Relaxed point defects in InGeTe2 (R-3m)

Each is one defect in a periodic cell, named by the atoms that it adds and removes. Nearby atoms may have rearranged, and its site needn't be the most stable one. Unless it was free, the lattice is the bulk crystal's, which may come from another functional.

One Te vacancy (Ge12In12Te23), relaxed in r2SCAN+rVV10:
47
Lattice="-8.5663 2.4729 -7.008 -2.1416 -8.6551 -7.008 10.7079 -23.4924 14.016" pbc="T T T"
Ge -8.484 -7.513 -10.532
Te -6.43 -6.162 -8.868
Te -8.617 -2.413 -8.867
Te -6.427 -13.616 -8.785
In -4.26 -12.4 -7.045
In -2.15 -8.667 -7.01
In -6.448 -8.638 -7.038
Te -4.377 -14.816 -5.175
Te -2.193 -11.123 -5.176
Te -4.326 -7.424 -5.156
Te -6.552 -3.748 -5.233
Ge -2.318 -13.714 -3.609
Ge -4.254 -9.847 -3.547
Ge -2.113 -6.164 -3.503
Ge -1.98 -20.881 -3.404
Ge -4.32 -2.626 -3.358
In -2.106 -8.68 -1.955
Te 0.018 -19.738 -1.766
Te -2.161 -16.053 -1.793
Te 0.022 -12.354 -1.837
Te -2.198 -1.219 -1.842
In -2.136 -11.046 -0.055
In -0.102 -7.402 -0.103
In 0 -22.263 0.015
In 0.035 -14.832 0.019
Te 2.104 -28.419 1.792
Te 2.114 -20.933 1.834
Te -0.021 -17.291 1.824
Te 2.152 -13.551 1.847
Te 0.018 -9.872 1.878
Ge 4.419 -27.236 3.42
Ge 2.188 -23.322 3.404
Ge 4.249 -19.778 3.5
Ge 2.184 -16.091 3.503
Ge 2.11 -8.686 3.515
Te 6.371 -25.952 5.181
Te 4.258 -22.213 5.168
Te 2.118 -18.533 5.178
Te 4.212 -14.86 5.197
In 6.402 -28.403 7.001
In 4.257 -24.74 6.969
In 6.444 -21.013 7.031
In 4.302 -17.293 7.057
Te 6.385 -15.955 8.765
Te 8.528 -27.234 8.862
Te 6.343 -23.467 8.859
Ge 8.6 -22.248 10.516
